Relaxed structures from a DFT study of perovskite BaTiO3 with 2 Nb for Ti and 1 Ba vacancy in 8 formula units; lowest arrangement found, stress-free

They can include metastable forms, forms that only their symmetry keeps from distorting, and reference structures, such as a clean host or a free molecule. Many lattices were held, and may come from another functional. Learned potentials proposed many of the starting structures, and made any amorphous part.

A crystal, started in the perovskite structure (Ba7Nb2Ti6O24), loosely relaxed in PBEsol with the lattice free:
{"group": "Cm", "cell": {"a": 11.296, "b": 11.3, "c": 8.001, "beta": 90.31}, "sites": [["Ba", "2a", 0.0041, 0.5, 0.9962], ["Ba", "2a", 0.0047, 0.5, 0.4955], ["Ba", "2a", 0.005, 0, 0.4968], ["Ba", "4b", 0.2545, 0.25, 0.4962], ["Ba", "4b", 0.2547, 0.2498, 0.9956], ["Nb", "2a", 0.2472, 0, 0.2387], ["Nb", "2a", 0.2597, 0.5, 0.7508], ["O", "2a", 0.2461, 0.5, 0.0025], ["O", "2a", 0.2502, 0, 0.5013], ["O", "2a", 0.2504, 0.5, 0.5032], ["O", "2a", 0.253, 0, 0.0014], ["O", "4b", 0.0002, 0.2549, 0.005], ["O", "4b", 0.1218, 0.3712, 0.2517], ["O", "4b", 0.1255, 0.3753, 0.7527], ["O", "4b", 0.1258, 0.1294, 0.7463], ["O", "4b", 0.1272, 0.1268, 0.256], ["O", "4b", 0.3715, 0.3751, 0.256], ["O", "4b", 0.3715, 0.1217, 0.7522], ["O", "4b", 0.3733, 0.373, 0.7488], ["O", "4b", 0.3743, 0.1251, 0.251], ["O", "4b", 0.4994, 0.2501, 0.5094], ["Ti", "2a", 0.2612, 0, 0.7434], ["Ti", "2a", 0.2685, 0.5, 0.2413], ["Ti", "4b", 0.0076, 0.2522, 0.2327], ["Ti", "4b", 0.0115, 0.2425, 0.7415]]}

A crystal, started in the perovskite structure (7 Ba, 2 Nb, 24 O and 6 Ti atoms), loosely relaxed in PBEsol with the lattice free:
39
Lattice="7.9948 0.0082 0.002 0.0082 7.9894 -0.0087 0.002 -0.0087 7.9906" pbc="T T T"
Ba 4.012 0.008 0.025
O 5.936 2.041 0.049
Ba 0.009 3.99 0.017
Ba 4.004 4.011 0.027
O 2.012 2.013 0.084
O 2.012 5.938 0.051
O 5.947 5.97 0.092
Ti 2.001 2.04 1.9
Ti 6.128 6.042 1.9
O 3.974 1.969 2.05
Nb 6.041 1.979 2.01
O 3.915 5.971 2.05
Ti 2.054 6.112 2.018
O 7.967 2.003 2.082
O 1.967 3.904 2.056
O 5.974 3.98 2.05
O 7.948 5.939 2.083
O 2.017 7.94 2.091
O 5.944 7.978 2.08
Ba 0.008 -0.005 4.025
Ba 4.004 0.002 4.032
O 5.969 2.004 4.039
Ba 0.012 3.984 4.019
Ba 3.995 3.999 4.008
O 1.97 1.968 4.112
O 1.975 5.97 4.054
O 5.98 6.005 4.098
O 5.942 0.044 6.013
Ti 2.07 2.022 5.964
O 7.934 2.042 6.012
Ti 5.983 5.918 5.952
O 3.983 5.999 6.05
O 7.986 5.965 6.016
O 2.014 7.973 6.02
Ti 6.126 1.862 6.067
O 3.924 2.002 6.053
O 1.978 3.98 6.052
O 5.976 4.06 6.051
Nb 1.933 6.061 6.078

A crystal, started in the perovskite structure (Ba7Nb2Ti6O24), relaxed in PBEsol with the lattice free:
{"group": "Cm", "cell": {"a": 11.309, "b": 11.269, "c": 8.004, "beta": 90.12}, "sites": [["Ba", "2a", 0.4973, 0, 0.4959], ["Ba", "2a", 0.4978, 0.5, 0.0108], ["Ba", "2a", 0.499, 0, 0.0095], ["Ba", "4b", 0.2473, 0.2498, 0.4964], ["Ba", "4b", 0.2481, 0.2503, 0.0069], ["Nb", "4b", 0.4986, 0.2606, 0.746], ["O", "2a", 0.2468, 0.5, 0.4963], ["O", "2a", 0.2506, 0, 0.9895], ["O", "2a", 0.2523, 0.5, 0.9882], ["O", "2a", 0.2546, 0, 0.4942], ["O", "4b", 0.0011, 0.2549, 0.4984], ["O", "4b", 0.0012, 0.2503, 0.996], ["O", "4b", 0.1257, 0.3765, 0.7473], ["O", "4b", 0.1271, 0.1276, 0.7512], ["O", "4b", 0.1299, 0.1262, 0.2432], ["O", "4b", 0.1309, 0.3769, 0.2478], ["O", "4b", 0.3728, 0.3721, 0.7505], ["O", "4b", 0.3741, 0.1238, 0.747], ["O", "4b", 0.3775, 0.3714, 0.2434], ["O", "4b", 0.3802, 0.1282, 0.248], ["Ti", "2a", 0.2347, 0, 0.2679], ["Ti", "2a", 0.2421, 0.5, 0.7581], ["Ti", "2a", 0.2445, 0.5, 0.2684], ["Ti", "2a", 0.2548, 0, 0.7597], ["Ti", "4b", 0.4901, 0.2544, 0.255]]}

A crystal, started in the perovskite structure (Ba7Nb2Ti6O24), relaxed in r2SCAN+rVV10 with the lattice free:
{"group": "Cm", "cell": {"a": 11.36, "b": 11.314, "c": 8.021, "beta": 90.11}, "sites": [["Ba", "2a", 0.4973, 0, 0.4956], ["Ba", "2a", 0.4979, 0.5, 0.0098], ["Ba", "2a", 0.4991, 0, 0.0091], ["Ba", "4b", 0.2474, 0.2498, 0.4962], ["Ba", "4b", 0.2481, 0.2503, 0.0064], ["Nb", "4b", 0.499, 0.2621, 0.7446], ["O", "2a", 0.2473, 0.5, 0.4964], ["O", "2a", 0.2501, 0, 0.9891], ["O", "2a", 0.2525, 0.5, 0.9874], ["O", "2a", 0.2539, 0, 0.4942], ["O", "4b", 0.001, 0.2548, 0.499], ["O", "4b", 0.0011, 0.2501, 0.9962], ["O", "4b", 0.126, 0.3768, 0.7475], ["O", "4b", 0.1263, 0.1276, 0.7512], ["O", "4b", 0.1298, 0.1258, 0.2441], ["O", "4b", 0.1316, 0.3774, 0.2484], ["O", "4b", 0.3733, 0.3718, 0.7504], ["O", "4b", 0.3734, 0.1235, 0.7474], ["O", "4b", 0.378, 0.3713, 0.2441], ["O", "4b", 0.3806, 0.129, 0.2485], ["Ti", "2a", 0.2333, 0, 0.2686], ["Ti", "2a", 0.2411, 0.5, 0.7578], ["Ti", "2a", 0.2443, 0.5, 0.2688], ["Ti", "2a", 0.2565, 0, 0.7597], ["Ti", "4b", 0.4895, 0.2548, 0.2539]]}

A crystal, started in the perovskite structure (Ba7Nb2Ti6O24), relaxed in LDA with the lattice free:
{"group": "Cm", "cell": {"a": 11.193, "b": 11.159, "c": 7.932, "beta": 90.08}, "sites": [["Ba", "2a", 0.4978, 0, 0.4952], ["Ba", "2a", 0.498, 0.5, 0.0105], ["Ba", "2a", 0.4988, 0, 0.0088], ["Ba", "4b", 0.2477, 0.25, 0.4957], ["Ba", "4b", 0.2482, 0.2503, 0.007], ["Nb", "4b", 0.4982, 0.2581, 0.7458], ["O", "2a", 0.2462, 0.5, 0.4969], ["O", "2a", 0.2508, 0, 0.9907], ["O", "2a", 0.2514, 0.5, 0.9899], ["O", "2a", 0.2551, 0, 0.4956], ["O", "4b", 0.0011, 0.2499, 0.9973], ["O", "4b", 0.0012, 0.2545, 0.4978], ["O", "4b", 0.1254, 0.3759, 0.7475], ["O", "4b", 0.1283, 0.1271, 0.7517], ["O", "4b", 0.1293, 0.1265, 0.2433], ["O", "4b", 0.1293, 0.3762, 0.2479], ["O", "4b", 0.3722, 0.3729, 0.7512], ["O", "4b", 0.3751, 0.1244, 0.7473], ["O", "4b", 0.3763, 0.3719, 0.2433], ["O", "4b", 0.3789, 0.1275, 0.2482], ["Ti", "2a", 0.237, 0, 0.2667], ["Ti", "2a", 0.2449, 0.5, 0.7572], ["Ti", "2a", 0.2463, 0.5, 0.2667], ["Ti", "2a", 0.2506, 0, 0.7582], ["Ti", "4b", 0.4921, 0.2543, 0.2541]]}
